Relaxed structures: Pm-3m SrTiO3(100) on Pa-3 FeS2(100)

2 cells of SrTiO3(100) on 1 of FeS2(100), with [01-1] along [010]; the film is strained by −2.3% and −2.3% in the plane and +1.7% along its normal. The learned potential PET-MAD placed the film on the substrate, for up to three pairs of terminations. DFT then relaxed up to 6 Å on each side of the interface, with the rest of the substrate held and the rest of the film rigid, and the same atoms of each slab alone.

The interface (18 Fe, 30 O, 36 S, 10 Sr and 10 Ti atoms), relaxed in r2SCAN+rVV10:
104
Lattice="5.3892 0 0 0 5.3892 0 0 0 56" pbc="T T F"
S 4.743 2.061 6.508
S 3.337 4.755 6.512
Fe 5.34 0.066 7.228
Fe 2.745 2.758 7.229
S 2.064 0.661 7.648
S 0.63 3.357 7.646
S 4.77 0.629 9.18
S 3.316 3.322 9.18
Fe 5.384 2.689 9.791
Fe 2.704 5.382 9.792
S 2.068 2.064 10.407
S 0.629 4.759 10.408
S 4.77 2.075 11.852
S 3.314 4.77 11.852
Fe 0 0 12.471
Fe 2.695 2.695 12.471
S 2.075 0.619 13.09
S 0.619 3.314 13.09
S 4.77 0.619 14.546
S 3.314 3.314 14.546
Fe 2.695 0 15.165
Fe 0 2.695 15.165
S 2.075 2.075 15.784
S 0.619 4.77 15.784
S 4.77 2.075 17.241
S 3.314 4.77 17.241
Fe 0 0 17.86
Fe 2.695 2.695 17.86
S 2.075 0.619 18.479
S 0.619 3.314 18.479
S 4.77 0.619 19.935
S 3.314 3.314 19.935
Fe 2.695 0 20.554
Fe 0 2.695 20.554
S 2.075 2.075 21.174
S 0.619 4.77 21.174
S 4.77 2.075 22.63
S 3.314 4.77 22.63
Fe 0 0 23.249
Fe 2.695 2.695 23.249
S 2.075 0.619 23.868
S 0.619 3.314 23.868
S 4.765 0.615 25.317
S 3.318 3.311 25.317
Fe 0 2.684 25.941
Fe 2.693 5.379 25.942
S 2.074 2.062 26.557
S 0.62 4.755 26.557
S 4.761 2.024 28.059
S 3.323 4.719 28.059
Fe 2.671 2.621 28.554
Fe 0.024 5.316 28.554
S 2.053 0.633 29.193
S 0.642 3.327 29.194
O 3.877 2.052 31.437
O 4.201 4.746 31.443
Ti 2.72 0.431 31.703
Ti 5.359 3.125 31.702
O 1.227 1.765 31.784
O 1.462 4.46 31.783
Sr 0.026 0.446 33.548
Sr 2.664 3.142 33.546
O 2.837 0.489 33.61
O 5.242 3.181 33.61
O 1.51 1.964 35.548
O 1.183 4.658 35.547
Ti 2.707 0.453 35.606
O 4.221 1.621 35.641
Ti 5.369 3.147 35.606
O 3.86 4.316 35.641
O 2.692 0.447 37.573
Sr 5.387 0.447 37.573
Sr 2.692 3.141 37.573
O 5.387 3.141 37.573
Ti 2.692 0.447 39.557
O 1.345 1.794 39.557
O 4.039 1.794 39.557
Ti 5.387 3.141 39.557
O 1.345 4.489 39.557
O 4.039 4.489 39.557
O 2.692 0.447 41.542
Sr 5.387 0.447 41.542
Sr 2.692 3.141 41.542
O 5.387 3.141 41.542
Ti 2.692 0.447 43.526
O 1.345 1.794 43.526
O 4.039 1.794 43.526
Ti 5.387 3.141 43.526
O 1.345 4.489 43.526
O 4.039 4.489 43.526
Sr 0 0.449 45.459
O 2.692 0.445 45.491
Sr 2.695 3.144 45.459
O 5.387 3.14 45.491
Ti 2.696 0.448 47.523
O 1.344 1.791 47.483
O 4.04 1.792 47.483
Ti 0.001 3.142 47.523
O 1.346 4.486 47.483
O 4.039 4.485 47.483
Sr 0.002 0.45 49.284
Sr 2.696 3.144 49.284
O 2.692 0.444 49.46
O 5.386 3.139 49.46

The strained slab of Pm-3m SrTiO3(100) alone (30 O, 10 Sr and 10 Ti atoms), relaxed in r2SCAN+rVV10:
50
Lattice="5.3892 0 0 0 5.3892 0 0 0 32" pbc="T T F"
O 1.331 1.706 7.097
O 4.026 1.745 7.096
O 1.372 4.399 7.095
O 4.066 4.442 7.096
Ti 2.687 0.381 7.197
Ti 5.381 3.076 7.197
Sr 5.386 0.38 8.948
Sr 2.691 3.074 8.947
O 2.693 0.379 9.066
O 5.387 3.075 9.066
O 4.225 1.541 11.047
O 1.531 1.915 11.047
O 3.851 4.236 11.047
O 1.157 4.61 11.047
Ti 2.691 0.377 11.065
Ti 5.387 3.072 11.065
O 2.691 0.38 13.026
Sr 5.385 0.38 13.026
Sr 2.691 3.075 13.026
O 5.385 3.075 13.026
Ti 2.691 0.38 15.01
O 1.343 1.727 15.01
O 4.038 1.727 15.01
Ti 5.385 3.075 15.01
O 1.343 4.422 15.01
O 4.038 4.422 15.01
O 2.691 0.38 16.994
Sr 5.385 0.38 16.994
Sr 2.691 3.075 16.994
O 5.385 3.075 16.994
Ti 2.691 0.38 18.979
O 1.343 1.727 18.979
O 4.038 1.727 18.979
Ti 5.385 3.075 18.979
O 1.343 4.422 18.979
O 4.038 4.422 18.979
O 2.691 0.378 20.943
Sr 5.388 0.382 20.912
Sr 2.694 3.077 20.912
O 5.385 3.073 20.943
O 1.343 1.724 22.935
O 4.039 1.725 22.936
O 1.344 4.419 22.936
O 4.037 4.418 22.935
Ti 2.694 0.381 22.976
Ti 0 3.076 22.976
Sr 0.001 0.383 24.736
Sr 2.695 3.077 24.736
O 2.69 0.377 24.913
O 5.385 3.072 24.913

The interface (18 Fe, 30 O, 36 S, 10 Sr and 10 Ti atoms), relaxed in r2SCAN+rVV10:
104
Lattice="5.3892 0 0 0 5.3892 0 0 0 57.6" pbc="T T F"
S 4.743 2.061 7.002
S 3.337 4.755 7.005
Fe 5.34 0.066 7.722
Fe 2.745 2.758 7.723
S 2.064 0.661 8.142
S 0.63 3.357 8.139
S 4.77 0.629 9.674
S 3.316 3.322 9.674
Fe 5.384 2.689 10.285
Fe 2.704 5.382 10.286
S 2.068 2.064 10.901
S 0.629 4.759 10.901
S 4.77 2.075 12.345
S 3.314 4.77 12.345
Fe 0 0 12.964
Fe 2.695 2.695 12.964
S 2.075 0.619 13.584
S 0.619 3.314 13.584
S 4.77 0.619 15.04
S 3.314 3.314 15.04
Fe 2.695 0 15.659
Fe 0 2.695 15.659
S 2.075 2.075 16.278
S 0.619 4.77 16.278
S 4.77 2.075 17.735
S 3.314 4.77 17.735
Fe 0 0 18.354
Fe 2.695 2.695 18.354
S 2.075 0.619 18.973
S 0.619 3.314 18.973
S 4.77 0.619 20.429
S 3.314 3.314 20.429
Fe 2.695 0 21.048
Fe 0 2.695 21.048
S 2.075 2.075 21.667
S 0.619 4.77 21.667
S 4.77 2.075 23.124
S 3.314 4.77 23.124
Fe 0 0 23.743
Fe 2.695 2.695 23.743
S 2.075 0.619 24.362
S 0.619 3.314 24.362
S 4.766 0.627 25.808
S 3.319 3.318 25.808
Fe 0 2.696 26.436
Fe 2.697 5.388 26.434
S 2.075 2.073 27.049
S 0.62 4.771 27.049
S 4.757 2.048 28.56
S 3.326 4.744 28.561
Fe 2.658 2.65 29.044
Fe 0.036 5.344 29.045
S 2.045 0.664 29.687
S 0.649 3.357 29.686
O 5.344 0.249 32.434
O 2.737 2.945 32.434
Sr 2.704 0.228 32.596
Sr 5.38 2.922 32.596
Ti 5.386 0.238 34.38
O 1.485 1.451 34.413
Ti 2.698 2.933 34.38
O 1.207 4.145 34.413
O 4.18 1.729 34.454
O 3.901 4.424 34.454
O 0.011 0.245 36.412
Sr 2.694 0.248 36.44
Sr 0 2.942 36.44
O 2.682 2.939 36.412
Ti 5.388 0.248 38.38
O 1.347 1.595 38.38
O 4.041 1.595 38.38
Ti 2.694 2.943 38.38
O 1.347 4.29 38.38
O 4.041 4.29 38.38
Sr 2.694 0.248 40.364
O 5.388 0.248 40.364
O 2.694 2.943 40.364
Sr 5.388 2.943 40.364
Ti 5.388 0.248 42.348
O 1.347 1.595 42.348
O 4.041 1.595 42.348
Ti 2.694 2.943 42.348
O 1.347 4.29 42.348
O 4.041 4.29 42.348
Sr 2.694 0.248 44.332
O 5.388 0.248 44.332
O 2.694 2.943 44.332
Sr 5.388 2.943 44.332
Ti 5.381 0.248 46.283
O 1.355 1.591 46.305
O 4.047 1.597 46.303
Ti 2.686 2.942 46.283
O 1.353 4.291 46.303
O 4.049 4.286 46.305
O 0.003 0.247 48.278
O 2.697 2.941 48.278
Sr 2.693 0.25 48.368
Sr 5.388 2.945 48.368
Ti 0 0.249 50.142
Ti 2.694 2.944 50.142
O 4.046 1.593 50.25
O 1.351 4.288 50.25
O 1.352 1.593 50.255
O 4.047 4.288 50.255

The strained slab of Pm-3m SrTiO3(100) alone (30 O, 10 Sr and 10 Ti atoms), relaxed in r2SCAN+rVV10:
50
Lattice="5.3892 0 0 0 5.3892 0 0 0 32" pbc="T T F"
O 5.386 0.303 7.085
O 2.689 2.998 7.085
Sr 2.692 0.307 7.22
Sr 5.385 3.001 7.221
Ti 5.386 0.306 9.03
Ti 2.69 3.001 9.03
O 1.531 1.462 9.069
O 4.224 1.837 9.067
O 1.155 4.157 9.069
O 3.851 4.532 9.067
Sr 2.691 0.305 11.1
O 5.385 0.304 11.053
O 2.691 2.999 11.053
Sr 5.385 2.999 11.1
Ti 5.385 0.304 13.032
O 1.343 1.652 13.032
O 4.037 1.652 13.032
Ti 2.69 2.999 13.032
O 1.343 4.346 13.032
O 4.037 4.346 13.032
Sr 2.69 0.304 15.016
O 5.385 0.304 15.016
O 2.69 2.999 15.016
Sr 5.385 2.999 15.016
Ti 5.385 0.304 17
O 1.343 1.652 17
O 4.037 1.652 17
Ti 2.69 2.999 17
O 1.343 4.346 17
O 4.037 4.346 17
Sr 2.69 0.304 18.985
O 5.385 0.304 18.985
O 2.69 2.999 18.985
Sr 5.385 2.999 18.985
Ti 5.377 0.304 20.936
Ti 2.683 2.999 20.936
O 1.351 1.647 20.957
O 4.044 1.653 20.955
O 1.349 4.348 20.955
O 4.045 4.342 20.957
O 5.388 0.303 22.931
O 2.693 2.998 22.931
Sr 2.69 0.307 23.021
Sr 5.384 3.001 23.021
Ti 5.385 0.306 24.794
Ti 2.691 3 24.794
O 1.349 1.65 24.907
O 4.042 1.65 24.902
O 1.348 4.344 24.902
O 4.043 4.344 24.907
